Relaxed structures: GaAs0.3125Sb0.6875/In0.5Al0.5As on In0.875Al0.125As(001)

Each layer is strained to the substrate's lattice, and an alloy is one quasirandom cell.

A superlattice of the two layers (Al12As33Ga24In12Sb15), relaxed in r2SCAN:
96
Lattice="8.5334 0 0 0 8.5334 0 0 0 34.7988" pbc="T T T"
Ga 8.524 4.312 0.697
Ga 4.277 4.281 0.779
Ga 0.062 8.489 0.802
Ga 4.199 8.52 0.859
Sb 2.104 4.298 2.245
As 2.106 8.495 2.248
Sb 6.433 4.284 2.283
Sb 6.423 8.517 2.33
Ga 2.042 2.041 3.644
Ga 6.52 2.156 3.8
Ga 2.118 6.483 3.752
Ga 6.414 6.379 3.873
Sb 4.236 2.134 5.145
As 0.058 2.133 5.162
As 0.037 6.404 5.176
As 4.231 6.396 5.159
Ga 0.017 0 6.494
Ga 0.105 4.275 6.556
Ga 4.157 4.359 6.611
Ga 4.26 8.435 6.553
As 2.122 4.291 8.039
Sb 6.417 8.52 8.042
Sb 6.407 4.287 8.057
Sb 2.124 8.523 8.054
Ga 2.132 2.242 9.472
Ga 2.118 6.306 9.499
Ga 6.396 2.119 9.582
Ga 6.417 6.422 9.615
Sb 0.036 2.137 11.086
Sb 4.225 2.129 11.082
Sb 0.043 6.4 11.098
Sb 4.226 6.408 11.093
Ga 0.002 4.278 12.611
Ga 4.262 4.262 12.605
Ga 4.135 0.007 12.687
Ga 0.125 8.524 12.659
Sb 2.133 4.265 14.135
Sb 6.398 4.279 14.125
Sb 6.416 8.528 14.1
As 2.11 8.529 14.17
Ga 2.06 2.054 15.597
Ga 6.487 2.132 15.624
Ga 2.141 6.471 15.619
Ga 6.385 6.409 15.675
As 0.001 2.2 17.013
As 0.008 6.338 16.964
As 4.252 6.429 17.036
Sb 4.277 2.106 17.076
Al 0 4.298 18.38
Al 4.264 4.39 18.455
Al 4.283 8.411 18.526
In 8.508 8.509 18.475
As 2.117 4.292 19.719
As 6.415 4.383 19.767
As 2.23 8.514 19.871
As 6.297 8.419 19.951
In 2.176 2.18 21.315
In 6.361 2.184 21.302
Al 6.387 6.351 21.31
In 2.146 6.356 21.359
As 8.411 6.389 22.718
As 8.532 2.134 22.792
As 4.39 6.274 22.794
As 4.273 2.243 22.912
Al 4.303 4.296 24.285
In 8.492 4.288 24.297
In 4.306 8.491 24.28
In 8.489 8.502 24.291
As 2.244 4.376 25.662
As 6.282 4.262 25.782
As 2.134 8.426 25.779
As 6.395 0.002 25.898
Al 2.169 6.36 27.132
Al 6.367 6.364 27.142
In 2.175 2.172 27.151
Al 6.364 2.168 27.158
As 8.531 6.271 28.399
As 8.422 2.25 28.518
As 4.272 6.389 28.523
As 4.386 2.137 28.641
Al 4.306 4.297 29.918
Al 8.491 4.3 29.904
Al 4.302 8.497 29.896
In 8.494 8.491 29.86
As 2.132 4.265 31.149
As 2.228 0.002 31.215
As 6.397 4.379 31.32
As 6.3 8.417 31.351
In 2.149 2.15 32.729
In 2.164 6.385 32.72
In 6.385 2.124 32.77
Al 6.375 6.406 32.787
As 4.342 6.407 34.243
As 8.463 6.426 34.152
As 0.018 2.111 34.278
As 4.249 2.124 34.318
